Relaxed structures: Fd-3m NdMg2(110) on F-43m ZnS(110)

3 cells of NdMg2(110) on 8 of ZnS(110), with [1-1-2] along [001]; the film is strained by +1.4% and +1.4% in the plane and −0.9% along its normal. The learned potential PET-MAD placed the film on the substrate, for up to three pairs of terminations. DFT then relaxed up to 6 Å on each side of the interface, with the rest of the substrate held and the rest of the film rigid, and the same atoms of each slab alone.

The interface (48 Mg, 24 Nd, 80 S and 80 Zn atoms), relaxed in r2SCAN+rVV10:
232
Lattice="0 10.7409 0 -15.19 0 0 0 0 43.2" pbc="T T F"
S -11.394 4.121 6.74
S -7.597 4.121 6.74
S -3.799 4.121 6.74
S -0.002 4.121 6.74
S -11.394 9.491 6.74
S -7.597 9.491 6.74
S -3.799 9.491 6.74
S -0.002 9.491 6.74
Zn -13.294 3.067 7.306
Zn -9.497 3.067 7.306
Zn -5.699 3.067 7.306
Zn -1.902 3.067 7.306
Zn -13.294 8.438 7.306
Zn -9.497 8.438 7.306
Zn -5.699 8.438 7.306
Zn -1.902 8.438 7.306
Zn -15.188 5.366 8.681
Zn -11.391 5.366 8.681
Zn -7.593 5.366 8.681
Zn -3.796 5.366 8.681
Zn -15.188 10.737 8.681
Zn -11.391 10.737 8.681
Zn -7.593 10.737 8.681
Zn -3.796 10.737 8.681
S -13.29 1.343 8.782
S -9.493 1.343 8.782
S -5.695 1.343 8.782
S -1.898 1.343 8.782
S -13.29 6.714 8.782
S -9.493 6.714 8.782
S -5.695 6.714 8.782
S -1.898 6.714 8.782
S -11.391 4.047 10.639
S -7.594 4.047 10.639
S -3.796 4.047 10.639
S 0.001 4.047 10.639
S -11.391 9.418 10.639
S -7.594 9.418 10.639
S -3.796 9.418 10.639
S 0.001 9.418 10.639
Zn -13.29 2.696 10.688
Zn -9.493 2.696 10.688
Zn -5.695 2.696 10.688
Zn -1.898 2.696 10.688
Zn -13.29 8.066 10.688
Zn -9.493 8.066 10.688
Zn -5.695 8.066 10.688
Zn -1.898 8.066 10.688
Zn -11.393 0 12.559
Zn -7.595 0 12.559
Zn -3.798 0 12.559
Zn 0 0 12.559
S -13.291 1.343 12.559
S -9.494 1.343 12.559
S -5.696 1.343 12.559
S -1.899 1.343 12.559
Zn -11.393 5.37 12.559
Zn -7.595 5.37 12.559
Zn -3.798 5.37 12.559
Zn 0 5.37 12.559
S -13.291 6.713 12.559
S -9.494 6.713 12.559
S -5.696 6.713 12.559
S -1.899 6.713 12.559
Zn -13.291 2.685 14.458
Zn -9.494 2.685 14.458
Zn -5.696 2.685 14.458
Zn -1.899 2.685 14.458
S -11.393 4.028 14.458
S -7.595 4.028 14.458
S -3.798 4.028 14.458
S 0 4.028 14.458
Zn -13.291 8.056 14.458
Zn -9.494 8.056 14.458
Zn -5.696 8.056 14.458
Zn -1.899 8.056 14.458
S -11.393 9.398 14.458
S -7.595 9.398 14.458
S -3.798 9.398 14.458
S 0 9.398 14.458
Zn -11.393 0 16.357
Zn -7.595 0 16.357
Zn -3.798 0 16.357
Zn 0 0 16.357
S -13.291 1.343 16.357
S -9.494 1.343 16.357
S -5.696 1.343 16.357
S -1.899 1.343 16.357
Zn -11.393 5.37 16.357
Zn -7.595 5.37 16.357
Zn -3.798 5.37 16.357
Zn 0 5.37 16.357
S -13.291 6.713 16.357
S -9.494 6.713 16.357
S -5.696 6.713 16.357
S -1.899 6.713 16.357
Zn -13.291 2.685 18.255
Zn -9.494 2.685 18.255
Zn -5.696 2.685 18.255
Zn -1.899 2.685 18.255
S -11.393 4.028 18.255
S -7.595 4.028 18.255
S -3.798 4.028 18.255
S 0 4.028 18.255
Zn -13.291 8.056 18.255
Zn -9.494 8.056 18.255
Zn -5.696 8.056 18.255
Zn -1.899 8.056 18.255
S -11.393 9.398 18.255
S -7.595 9.398 18.255
S -3.798 9.398 18.255
S 0 9.398 18.255
S -1.905 6.604 20.043
Zn -11.383 0.056 20.095
Zn -7.537 0.072 20.106
Zn -3.779 0.068 20.11
S -13.317 1.313 20.104
S -1.833 1.302 20.147
S -9.478 1.352 20.145
Zn -7.628 5.374 20.139
S -5.722 6.688 20.1
S -5.659 1.402 20.233
Zn -15.178 5.306 20.218
Zn -11.429 5.341 20.224
Zn -3.854 5.328 20.167
S -13.312 6.709 20.175
S -9.519 6.738 20.217
Zn -15.153 10.653 20.23
Zn -1.734 8.103 21.712
Zn -13.385 2.643 21.948
Zn -5.654 8.139 21.892
Zn -9.41 8.331 21.902
S -3.697 9.371 21.935
Zn -9.601 2.683 22.048
S -3.825 3.883 21.976
S -7.645 3.956 21.968
S -11.392 9.541 22.006
Zn -1.894 2.587 22.057
S -11.497 3.985 22.114
Zn -13.157 8.02 22.085
S -7.456 9.587 22.052
S -0.054 4.016 22.167
S -15.099 9.402 22.225
Zn -5.766 2.604 22.312
S -5.58 6.527 23.638
S -1.708 6.712 23.668
Zn -3.606 5.069 23.915
Zn -7.601 5.256 23.885
S -13.465 1.509 24.026
S -12.506 6.692 23.967
S -9.794 1.589 24.131
Zn -2.981 8.796 24.103
Zn -11.537 10.724 24.057
S -2.082 1.55 24.165
S -9.24 7.904 24.215
Zn -0.599 4.601 24.541
S -6.071 1.871 24.625
Zn -0.846 10.152 24.59
Zn -10.009 5.652 24.662
Nd -7.88 10.345 24.851
Nd -12.487 3.965 24.953
Zn -5.363 8.37 25.068
Nd -14.629 7.455 25.374
Nd -4.044 0.141 25.749
Mg -11.186 8.496 25.683
Mg -0.216 1.958 25.776
Mg -2.97 3.405 25.943
Nd -8.64 3.358 25.959
Mg -5.643 5.222 26.003
Mg -13.367 10.581 26.022
Nd -2.804 6.811 26.248
Mg -8.058 6.975 26.163
Mg -10.71 0.651 27.232
Mg -0.445 4.483 27.29
Mg -5.585 2.6 27.43
Mg -0.685 9.954 27.383
Mg -10.636 6.109 27.454
Mg -5.719 7.999 27.621
Mg -10.705 3.432 28.812
Mg -13.215 5.331 28.814
Mg -0.576 7.15 28.848
Mg -8.185 1.635 28.854
Nd -13.806 1.8 28.924
Nd -2.455 1.756 28.933
Nd -12.604 8.833 28.882
Nd -8.807 8.932 28.916
Mg -3.131 8.962 28.942
Nd -7.538 5.211 28.977
Mg -5.62 10.693 28.958
Nd -3.765 5.236 29.057
Mg -10.704 0.81 30.398
Mg -0.535 4.459 30.401
Mg -10.722 6.136 30.437
Mg -0.559 9.789 30.409
Mg -5.651 2.571 30.467
Mg -5.633 8.003 30.489
Mg -0.568 1.714 31.938
Mg -3.101 3.501 31.937
Mg -5.631 5.294 31.938
Mg -8.164 7.081 31.937
Mg -10.694 8.874 31.938
Mg -13.228 10.662 31.937
Nd -12.612 3.487 31.973
Nd -8.78 3.52 31.972
Nd -13.843 7.101 31.972
Nd -2.485 7.067 31.973
Nd -7.548 10.648 31.973
Nd -3.716 10.681 31.972
Mg -10.705 0.802 33.466
Mg -5.621 2.62 33.466
Mg -0.579 4.382 33.466
Mg -10.684 6.2 33.466
Mg -5.642 7.962 33.466
Mg -0.557 9.78 33.466
Nd -13.86 1.703 34.972
Mg -8.166 1.713 35.018
Nd -2.471 1.715 34.974
Mg -10.702 3.498 35.018
Mg -13.229 5.293 35.018
Nd -7.535 5.296 34.974
Nd -3.733 5.283 34.972
Mg -0.576 7.079 35.018
Nd -12.598 8.876 34.974
Nd -8.796 8.864 34.972
Mg -3.103 8.874 35.018
Mg -5.639 10.659 35.018
Mg -10.78 0.684 36.461
Mg -5.547 2.727 36.459
Mg -0.653 4.265 36.461
Mg -10.61 6.307 36.459
Mg -5.716 7.845 36.461
Mg -0.484 9.887 36.459

The strained slab of Fd-3m NdMg2(110) alone (48 Mg and 24 Nd atoms), relaxed in r2SCAN+rVV10:
72
Lattice="0 10.7409 0 -15.19 0 0 0 0 24" pbc="T T F"
Mg -0.565 1.704 6.81
Mg -3.097 3.495 6.82
Mg -5.628 5.285 6.811
Mg -8.16 7.075 6.821
Mg -10.692 8.865 6.81
Mg -13.223 10.655 6.82
Nd -12.617 3.43 6.91
Nd -8.766 3.558 6.913
Nd -2.492 7.01 6.91
Nd -13.829 7.138 6.911
Nd -7.554 10.591 6.91
Nd -3.703 10.718 6.912
Mg -10.647 0.867 8.103
Mg -5.672 2.541 8.102
Mg -0.52 4.447 8.103
Mg -10.736 6.121 8.102
Mg -5.584 8.028 8.104
Mg -0.609 9.701 8.102
Nd -13.833 1.738 9.682
Mg -8.159 1.704 9.736
Nd -2.485 1.67 9.679
Mg -10.691 3.495 9.739
Nd -7.548 5.249 9.681
Mg -13.223 5.284 9.736
Nd -3.707 5.318 9.684
Mg -0.564 7.075 9.738
Nd -12.612 8.829 9.68
Nd -8.771 8.9 9.682
Mg -3.096 8.864 9.736
Mg -5.627 10.655 9.739
Mg -10.699 0.801 11.202
Mg -5.619 2.608 11.201
Mg -0.572 4.381 11.202
Mg -10.682 6.188 11.201
Mg -5.636 7.962 11.203
Mg -0.555 9.769 11.201
Mg -0.563 1.705 12.721
Mg -3.096 3.493 12.72
Mg -5.626 5.286 12.721
Mg -8.159 7.073 12.72
Mg -10.689 8.866 12.721
Mg -13.223 10.653 12.72
Nd -12.607 3.479 12.755
Nd -8.775 3.512 12.755
Nd -13.838 7.093 12.755
Nd -2.48 7.059 12.755
Nd -7.543 10.639 12.755
Nd -3.711 10.673 12.755
Mg -10.7 0.793 14.249
Mg -5.616 2.611 14.249
Mg -0.574 4.374 14.249
Mg -10.679 6.192 14.249
Mg -5.637 7.954 14.249
Mg -0.553 9.772 14.249
Nd -13.855 1.695 15.755
Mg -8.161 1.705 15.801
Nd -2.466 1.707 15.756
Mg -10.697 3.49 15.801
Mg -13.225 5.285 15.801
Nd -7.53 5.287 15.756
Nd -3.728 5.275 15.755
Mg -0.571 7.071 15.801
Nd -12.593 8.868 15.756
Nd -8.791 8.855 15.755
Mg -3.098 8.866 15.801
Mg -5.634 10.651 15.801
Mg -10.775 0.676 17.244
Mg -5.542 2.719 17.242
Mg -0.648 4.256 17.244
Mg -10.605 6.299 17.242
Mg -5.711 7.837 17.244
Mg -0.479 9.879 17.242

The interface (48 Mg, 24 Nd, 80 S and 80 Zn atoms), relaxed in r2SCAN+rVV10:
232
Lattice="0 10.7409 0 -15.19 0 0 0 0 43.2" pbc="T T F"
S -11.394 4.121 7.147
S -7.597 4.121 7.147
S -3.799 4.121 7.147
S -0.002 4.121 7.147
S -11.394 9.491 7.147
S -7.597 9.491 7.147
S -3.799 9.491 7.147
S -0.002 9.491 7.147
Zn -13.294 3.067 7.712
Zn -9.497 3.067 7.712
Zn -5.699 3.067 7.712
Zn -1.902 3.067 7.712
Zn -13.294 8.438 7.712
Zn -9.497 8.438 7.712
Zn -5.699 8.438 7.712
Zn -1.902 8.438 7.712
Zn -15.188 5.366 9.087
Zn -11.391 5.366 9.087
Zn -7.593 5.366 9.087
Zn -3.796 5.366 9.087
Zn -15.188 10.737 9.087
Zn -11.391 10.737 9.087
Zn -7.593 10.737 9.087
Zn -3.796 10.737 9.087
S -13.29 1.343 9.189
S -9.493 1.343 9.189
S -5.695 1.343 9.189
S -1.898 1.343 9.189
S -13.29 6.714 9.189
S -9.493 6.714 9.189
S -5.695 6.714 9.189
S -1.898 6.714 9.189
S -11.391 4.047 11.046
S -7.594 4.047 11.046
S -3.796 4.047 11.046
S 0.001 4.047 11.046
S -11.391 9.418 11.046
S -7.594 9.418 11.046
S -3.796 9.418 11.046
S 0.001 9.418 11.046
Zn -13.29 2.696 11.095
Zn -9.493 2.696 11.095
Zn -5.695 2.696 11.095
Zn -1.898 2.696 11.095
Zn -13.29 8.066 11.095
Zn -9.493 8.066 11.095
Zn -5.695 8.066 11.095
Zn -1.898 8.066 11.095
Zn -11.393 0 12.966
Zn -7.595 0 12.966
Zn -3.798 0 12.966
Zn 0 0 12.966
S -13.291 1.343 12.966
S -9.494 1.343 12.966
S -5.696 1.343 12.966
S -1.899 1.343 12.966
Zn -11.393 5.37 12.966
Zn -7.595 5.37 12.966
Zn -3.798 5.37 12.966
Zn 0 5.37 12.966
S -13.291 6.713 12.966
S -9.494 6.713 12.966
S -5.696 6.713 12.966
S -1.899 6.713 12.966
Zn -13.291 2.685 14.864
Zn -9.494 2.685 14.864
Zn -5.696 2.685 14.864
Zn -1.899 2.685 14.864
S -11.393 4.028 14.864
S -7.595 4.028 14.864
S -3.798 4.028 14.864
S 0 4.028 14.864
Zn -13.291 8.056 14.864
Zn -9.494 8.056 14.864
Zn -5.696 8.056 14.864
Zn -1.899 8.056 14.864
S -11.393 9.398 14.864
S -7.595 9.398 14.864
S -3.798 9.398 14.864
S 0 9.398 14.864
Zn -11.393 0 16.763
Zn -7.595 0 16.763
Zn -3.798 0 16.763
Zn 0 0 16.763
S -13.291 1.343 16.763
S -9.494 1.343 16.763
S -5.696 1.343 16.763
S -1.899 1.343 16.763
Zn -11.393 5.37 16.763
Zn -7.595 5.37 16.763
Zn -3.798 5.37 16.763
Zn 0 5.37 16.763
S -13.291 6.713 16.763
S -9.494 6.713 16.763
S -5.696 6.713 16.763
S -1.899 6.713 16.763
Zn -13.291 2.685 18.662
Zn -9.494 2.685 18.662
Zn -5.696 2.685 18.662
Zn -1.899 2.685 18.662
S -11.393 4.028 18.662
S -7.595 4.028 18.662
S -3.798 4.028 18.662
S 0 4.028 18.662
Zn -13.291 8.056 18.662
Zn -9.494 8.056 18.662
Zn -5.696 8.056 18.662
Zn -1.899 8.056 18.662
S -11.393 9.398 18.662
S -7.595 9.398 18.662
S -3.798 9.398 18.662
S 0 9.398 18.662
S -1.888 6.625 20.448
Zn -11.354 0.029 20.516
Zn -0.049 0.029 20.54
S -13.297 1.291 20.527
S -9.45 1.329 20.524
Zn -11.417 5.435 20.508
Zn -7.569 5.415 20.522
S -5.722 1.309 20.553
S -1.936 1.361 20.571
Zn -15.14 5.324 20.646
Zn -3.839 5.358 20.577
S -9.492 6.73 20.581
S -5.701 6.76 20.606
Zn -7.59 10.672 20.618
Zn -3.828 10.728 20.576
S -13.297 6.789 20.682
Zn -1.933 8.097 22.189
Zn -9.406 2.736 22.334
S -11.399 3.936 22.264
Zn -13.298 2.566 22.432
S -7.528 4.059 22.385
Zn -5.687 2.616 22.453
Zn -1.921 2.712 22.472
S -3.848 4.021 22.462
Zn -9.498 8.013 22.506
Zn -13.258 8.305 22.504
S -3.874 9.36 22.452
S -11.288 9.544 22.459
S -0.078 9.466 22.451
S -15.127 3.98 22.585
Zn -5.794 8.027 22.584
S -7.649 9.443 22.607
S -1.889 6.538 23.921
Zn -11.826 5.087 24.188
S -2.124 1.342 24.397
S -9.39 1.669 24.405
Zn -11.24 0.136 24.457
S -5.719 1.52 24.513
S -9.757 6.53 24.455
S -13.178 1.464 24.55
Zn -7.291 4.774 24.587
Mg -4.03 5.27 24.613
S -5.917 6.844 24.629
Zn -0.784 9.963 24.672
Mg -4.024 10.498 24.672
Zn -7.676 10.653 24.7
S -13.035 7.89 24.828
Zn -14.121 4.553 24.93
Zn -1.479 4.501 25.282
Zn -2.673 8.178 25.371
Mg -9.766 3.852 25.537
Mg -0.092 7.228 25.586
Mg -10.249 8.691 25.578
Mg -0.135 1.854 25.681
Nd -13.266 9.952 26.709
Nd -7.024 2.483 26.812
Nd -3.18 2.629 26.897
Mg -12.591 2.728 26.85
Nd -12.139 6.111 26.897
Nd -8.107 6.374 26.934
Mg -5.004 8.03 26.853
Mg -10.073 0.757 26.964
Mg -7.618 9.734 27.222
Mg -15.138 4.42 27.423
Mg -2.503 6.112 27.353
Nd -1.828 9.822 27.472
Mg -5.101 5.197 28.383
Mg -5.024 10.697 28.444
Mg -10.089 3.564 28.457
Mg -10.158 8.82 28.526
Mg -15.161 1.729 28.601
Mg -15.173 7.156 28.595
Nd -12.003 0.885 29.944
Mg -5.104 2.599 30.008
Mg -7.579 4.424 30.016
Mg -10.105 6.194 30.048
Mg -12.638 8.016 30.009
Nd -6.875 7.978 30.002
Nd -8.269 0.812 30.054
Nd -13.214 4.405 30.131
Nd -3.264 7.944 30.115
Mg -2.541 0.889 30.176
Nd -1.917 4.363 30.2
Mg -15.105 9.818 30.195
Mg -15.181 1.724 31.559
Mg -10.113 3.514 31.56
Mg -5.054 5.304 31.559
Mg -15.176 7.095 31.56
Mg -10.118 8.884 31.559
Mg -5.05 10.675 31.56
Mg -10.116 0.829 33.046
Mg -12.651 2.616 33.047
Mg -15.18 4.409 33.046
Mg -2.525 6.196 33.047
Mg -5.053 7.989 33.046
Mg -7.588 9.777 33.047
Nd -7.001 2.556 33.172
Nd -3.109 2.679 33.17
Nd -12.064 6.136 33.172
Nd -8.172 6.259 33.17
Nd -1.938 9.716 33.172
Nd -13.236 9.84 33.17
Mg -15.141 1.776 34.676
Mg -10.156 3.454 34.678
Mg -5.014 5.356 34.676
Mg -0.029 7.034 34.678
Mg -10.078 8.937 34.676
Mg -5.092 10.614 34.678
Nd -12.063 0.764 35.903
Nd -8.172 0.887 35.9
Nd -1.936 4.344 35.903
Nd -13.236 4.467 35.9
Nd -6.999 7.924 35.903
Nd -3.109 8.047 35.9
Mg -2.525 0.834 36.005
Mg -5.062 2.619 36.005
Mg -7.588 4.414 36.005
Mg -10.125 6.2 36.005
Mg -12.651 7.995 36.005
Mg 0.001 9.78 36.005

The strained slab of Fd-3m NdMg2(110) alone (48 Mg and 24 Nd atoms), relaxed in r2SCAN+rVV10:
72
Lattice="0 10.7409 0 -15.19 0 0 0 0 24" pbc="T T F"
Mg -4.897 0.178 6.799
Mg -0.145 1.536 6.798
Mg -9.96 3.757 6.799
Mg -5.207 5.116 6.798
Mg -15.024 7.338 6.799
Mg -10.271 8.696 6.798
Mg -10.116 0.857 8.171
Mg -12.647 2.648 8.181
Mg -15.179 4.438 8.171
Mg -2.521 6.228 8.182
Mg -5.052 8.018 8.171
Mg -7.584 9.808 8.181
Nd -3.179 2.636 8.404
Nd -6.925 2.659 8.404
Nd -11.989 6.239 8.404
Nd -8.242 6.215 8.404
Nd -13.306 9.796 8.404
Nd -1.863 9.82 8.405
Mg -15.166 1.754 9.778
Mg -10.127 3.543 9.779
Mg -5.04 5.334 9.778
Mg 0 7.123 9.779
Mg -10.103 8.914 9.778
Mg -5.064 10.704 9.779
Nd -11.995 0.856 11.24
Nd -8.235 0.862 11.241
Nd -13.297 4.442 11.241
Nd -1.868 4.437 11.24
Nd -6.931 8.017 11.239
Nd -3.171 8.023 11.241
Mg -2.519 0.859 11.355
Mg -5.052 2.649 11.364
Mg -7.583 4.439 11.355
Mg -10.115 6.229 11.363
Mg -12.646 8.02 11.355
Mg -15.178 9.81 11.364
Mg -15.179 1.756 12.799
Mg -10.111 3.546 12.801
Mg -5.052 5.336 12.799
Mg -15.174 7.126 12.801
Mg -10.115 8.916 12.799
Mg -5.047 10.707 12.801
Mg -10.114 0.861 14.287
Mg -12.649 2.648 14.287
Mg -15.177 4.441 14.287
Mg -2.522 6.228 14.287
Mg -5.05 8.021 14.287
Mg -7.585 9.808 14.287
Nd -6.999 2.588 14.413
Nd -3.107 2.711 14.411
Nd -12.062 6.168 14.413
Nd -8.17 6.291 14.411
Nd -1.935 9.748 14.413
Nd -13.233 9.871 14.411
Mg -15.138 1.808 15.917
Mg -10.153 3.486 15.919
Mg -5.012 5.388 15.917
Mg -0.026 7.066 15.919
Mg -10.075 8.969 15.917
Mg -5.09 10.646 15.919
Nd -12.06 0.795 17.143
Nd -8.17 0.918 17.141
Nd -1.934 4.376 17.143
Nd -13.233 4.499 17.141
Nd -6.997 7.956 17.143
Nd -3.107 8.079 17.141
Mg -2.522 0.866 17.245
Mg -5.06 2.651 17.245
Mg -7.585 4.446 17.245
Mg -10.123 6.231 17.245
Mg -12.649 8.026 17.245
Mg -15.186 9.812 17.245

The interface (48 Mg, 24 Nd, 80 S and 80 Zn atoms), relaxed in r2SCAN+rVV10:
232
Lattice="0 10.7409 0 -15.19 0 0 0 0 43.2" pbc="T T F"
S -11.394 4.121 6.528
S -7.597 4.121 6.528
S -3.799 4.121 6.528
S -0.002 4.121 6.528
S -11.394 9.491 6.528
S -7.597 9.491 6.528
S -3.799 9.491 6.528
S -0.002 9.491 6.528
Zn -13.294 3.067 7.094
Zn -9.497 3.067 7.094
Zn -5.699 3.067 7.094
Zn -1.902 3.067 7.094
Zn -13.294 8.438 7.094
Zn -9.497 8.438 7.094
Zn -5.699 8.438 7.094
Zn -1.902 8.438 7.094
Zn -15.188 5.366 8.469
Zn -11.391 5.366 8.469
Zn -7.593 5.366 8.469
Zn -3.796 5.366 8.469
Zn -15.188 10.737 8.469
Zn -11.391 10.737 8.469
Zn -7.593 10.737 8.469
Zn -3.796 10.737 8.469
S -13.29 1.343 8.57
S -9.493 1.343 8.57
S -5.695 1.343 8.57
S -1.898 1.343 8.57
S -13.29 6.714 8.57
S -9.493 6.714 8.57
S -5.695 6.714 8.57
S -1.898 6.714 8.57
S -11.391 4.047 10.427
S -7.594 4.047 10.427
S -3.796 4.047 10.427
S 0.001 4.047 10.427
S -11.391 9.418 10.427
S -7.594 9.418 10.427
S -3.796 9.418 10.427
S 0.001 9.418 10.427
Zn -13.29 2.696 10.476
Zn -9.493 2.696 10.476
Zn -5.695 2.696 10.476
Zn -1.898 2.696 10.476
Zn -13.29 8.066 10.476
Zn -9.493 8.066 10.476
Zn -5.695 8.066 10.476
Zn -1.898 8.066 10.476
Zn -11.393 0 12.347
Zn -7.595 0 12.347
Zn -3.798 0 12.347
Zn 0 0 12.347
S -13.291 1.343 12.347
S -9.494 1.343 12.347
S -5.696 1.343 12.347
S -1.899 1.343 12.347
Zn -11.393 5.37 12.347
Zn -7.595 5.37 12.347
Zn -3.798 5.37 12.347
Zn 0 5.37 12.347
S -13.291 6.713 12.347
S -9.494 6.713 12.347
S -5.696 6.713 12.347
S -1.899 6.713 12.347
Zn -13.291 2.685 14.246
Zn -9.494 2.685 14.246
Zn -5.696 2.685 14.246
Zn -1.899 2.685 14.246
S -11.393 4.028 14.246
S -7.595 4.028 14.246
S -3.798 4.028 14.246
S 0 4.028 14.246
Zn -13.291 8.056 14.246
Zn -9.494 8.056 14.246
Zn -5.696 8.056 14.246
Zn -1.899 8.056 14.246
S -11.393 9.398 14.246
S -7.595 9.398 14.246
S -3.798 9.398 14.246
S 0 9.398 14.246
Zn -11.393 0 16.145
Zn -7.595 0 16.145
Zn -3.798 0 16.145
Zn 0 0 16.145
S -13.291 1.343 16.145
S -9.494 1.343 16.145
S -5.696 1.343 16.145
S -1.899 1.343 16.145
Zn -11.393 5.37 16.145
Zn -7.595 5.37 16.145
Zn -3.798 5.37 16.145
Zn 0 5.37 16.145
S -13.291 6.713 16.145
S -9.494 6.713 16.145
S -5.696 6.713 16.145
S -1.899 6.713 16.145
Zn -13.291 2.685 18.043
Zn -9.494 2.685 18.043
Zn -5.696 2.685 18.043
Zn -1.899 2.685 18.043
S -11.393 4.028 18.043
S -7.595 4.028 18.043
S -3.798 4.028 18.043
S 0 4.028 18.043
Zn -13.291 8.056 18.043
Zn -9.494 8.056 18.043
Zn -5.696 8.056 18.043
Zn -1.899 8.056 18.043
S -11.393 9.398 18.043
S -7.595 9.398 18.043
S -3.798 9.398 18.043
S 0 9.398 18.043
Zn -15.17 0.043 19.891
Zn -3.823 0.035 19.883
S -13.23 1.291 19.891
S -5.712 1.343 19.914
S -1.898 1.325 19.911
Zn -11.353 5.409 19.905
Zn -7.611 5.44 19.885
S -13.305 6.659 19.888
S -5.662 6.682 19.922
S -9.499 1.294 19.965
Zn -3.779 5.282 20.039
Zn -0.028 5.327 20.006
S -1.912 6.7 19.991
S -9.49 6.777 19.991
Zn -11.361 10.639 20.034
Zn -7.582 10.708 19.978
Zn -13.204 2.624 21.744
Zn -1.954 2.695 21.748
Zn -5.616 2.773 21.716
S -7.608 3.989 21.671
Zn -13.238 8.056 21.677
S -15.162 9.377 21.688
Zn -9.559 2.716 21.762
S -11.42 4.124 21.806
Zn -5.677 7.962 21.832
Zn -1.96 8.173 21.786
S -3.888 9.496 21.787
S -15.146 3.943 21.934
S -7.542 9.382 21.888
S -3.745 4.059 21.997
Zn -9.442 8.017 22.008
S -11.349 9.376 22.011
S -13.329 1.198 23.679
S -5.426 6.551 23.743
Zn -3.954 0.063 23.767
S -1.874 1.217 23.779
S -5.84 1.612 23.776
Zn -7.338 4.843 23.765
S -13.34 6.96 23.766
Zn -0.032 10.346 23.803
S -9.134 6.728 23.951
Zn -7.323 10.379 24
S -9.878 2.171 24.053
Mg -10.478 4.72 24.117
S -2.047 7.666 24.054
Mg -15.172 2.738 24.183
Zn -13.276 4.643 24.23
Nd -12.51 9.463 24.734
Mg -4.991 8.662 24.84
Zn -5.211 3.685 24.975
Zn -15.105 7.907 25.061
Zn -9.641 10.701 25.067
Nd -3.151 5.926 25.776
Nd -12.071 2.491 25.972
Nd -7.908 2.477 25.984
Mg -2.465 2.533 26.076
Mg -9.865 7.886 26.115
Nd -1.979 9.766 26.083
Mg -4.999 0.667 26.242
Nd -6.9 6.246 26.22
Mg -12.549 6.233 26.289
Mg -15.143 4.415 26.499
Mg -7.489 9.703 26.529
Mg -10.051 5.114 27.542
Mg -15.131 1.668 27.62
Mg -4.927 3.463 27.67
Mg -15.16 7.095 27.665
Mg -4.929 8.729 27.735
Mg -10.117 10.579 27.657
Mg -12.593 0.762 29.111
Nd -3.021 0.813 29.124
Mg -10.05 2.53 29.115
Mg -7.525 4.303 29.148
Nd -11.946 7.974 29.106
Nd -6.855 0.796 29.23
Mg -4.982 6.1 29.191
Nd -8.226 7.831 29.247
Mg -2.445 7.932 29.168
Mg -15.144 9.737 29.167
Nd -13.168 4.356 29.26
Nd -1.887 4.423 29.296
Mg -15.114 1.655 30.671
Mg -4.992 3.446 30.669
Mg -10.051 5.236 30.671
Mg -15.119 7.026 30.669
Mg -4.987 8.816 30.671
Mg -10.055 10.607 30.669
Mg -4.984 0.738 32.192
Nd -8.139 2.526 32.222
Mg -2.442 2.542 32.191
Mg -15.111 4.319 32.192
Mg -12.569 6.123 32.191
Nd -3.076 6.107 32.222
Mg -10.047 7.899 32.192
Nd -13.203 9.687 32.222
Mg -7.505 9.703 32.191
Nd -11.988 2.599 32.322
Nd -6.925 6.179 32.322
Nd -1.862 9.76 32.322
Mg -4.946 3.386 33.697
Mg -15.073 6.966 33.697
Mg -10.01 10.546 33.697
Mg -15.115 1.655 33.831
Mg -10.051 5.235 33.831
Mg -4.988 8.815 33.831
Nd -3.047 0.7 35.114
Nd -13.174 4.281 35.114
Nd -8.11 7.861 35.114
Mg -12.524 0.673 35.236
Nd -6.877 0.738 35.212
Mg -10.005 2.461 35.239
Mg -7.461 4.253 35.236
Nd -1.813 4.318 35.212
Mg -4.941 6.041 35.239
Mg -2.398 7.834 35.236
Nd -11.94 7.899 35.212
Mg -15.068 9.622 35.239
Mg -4.841 3.227 36.664
Mg -14.968 6.807 36.664
Mg -9.904 10.387 36.664

The strained slab of Fd-3m NdMg2(110) alone (48 Mg and 24 Nd atoms), relaxed in r2SCAN+rVV10:
72
Lattice="0 10.7409 0 -15.19 0 0 0 0 25.6" pbc="T T F"
Mg -14.911 1.411 6.861
Mg -9.849 4.992 6.861
Mg -4.785 8.572 6.861
Mg -4.903 0.635 8.27
Mg -2.358 2.434 8.277
Mg -15.029 4.215 8.27
Mg -12.485 6.015 8.277
Mg -9.966 7.796 8.27
Mg -7.421 9.595 8.277
Nd -11.863 2.467 8.35
Nd -6.799 6.048 8.35
Nd -1.736 9.628 8.351
Nd -8.083 2.436 8.486
Nd -3.02 6.015 8.487
Nd -13.145 9.595 8.489
Mg -4.92 3.358 9.689
Mg -15.046 6.938 9.689
Mg -9.982 10.519 9.689
Mg -15.017 1.51 9.812
Mg -9.954 5.091 9.811
Mg -4.891 8.671 9.812
Nd -3.014 0.624 11.233
Nd -6.818 0.68 11.247
Nd -13.14 4.205 11.233
Nd -1.755 4.261 11.246
Nd -11.882 7.842 11.246
Nd -8.077 7.785 11.233
Mg -12.49 0.662 11.319
Mg -9.985 2.432 11.327
Mg -7.427 4.242 11.319
Mg -4.922 6.012 11.327
Mg -2.363 7.822 11.319
Mg -15.048 9.593 11.328
Mg -15.037 1.555 12.787
Mg -4.915 3.345 12.785
Mg -9.974 5.135 12.787
Mg -15.042 6.925 12.785
Mg -4.911 8.715 12.787
Mg -9.979 10.506 12.785
Mg -4.907 0.637 14.308
Nd -8.062 2.425 14.338
Mg -2.365 2.441 14.307
Mg -15.034 4.218 14.308
Mg -12.492 6.022 14.307
Nd -2.999 6.006 14.338
Mg -9.97 7.798 14.308
Nd -13.126 9.586 14.338
Mg -7.429 9.602 14.307
Nd -11.912 2.498 14.438
Nd -6.848 6.078 14.438
Nd -1.785 9.659 14.438
Mg -4.87 3.285 15.813
Mg -14.996 6.865 15.813
Mg -9.933 10.446 15.813
Mg -15.038 1.554 15.947
Mg -9.975 5.134 15.947
Mg -4.911 8.714 15.947
Nd -2.97 0.6 17.23
Nd -13.097 4.18 17.23
Nd -8.034 7.76 17.23
Nd -6.8 0.637 17.328
Nd -1.736 4.218 17.328
Nd -11.863 7.798 17.328
Mg -12.447 0.572 17.352
Mg -9.928 2.36 17.355
Mg -7.384 4.152 17.352
Mg -4.865 5.94 17.355
Mg -2.321 7.733 17.352
Mg -14.991 9.521 17.355
Mg -4.764 3.126 18.78
Mg -14.891 6.706 18.78
Mg -9.828 10.287 18.78
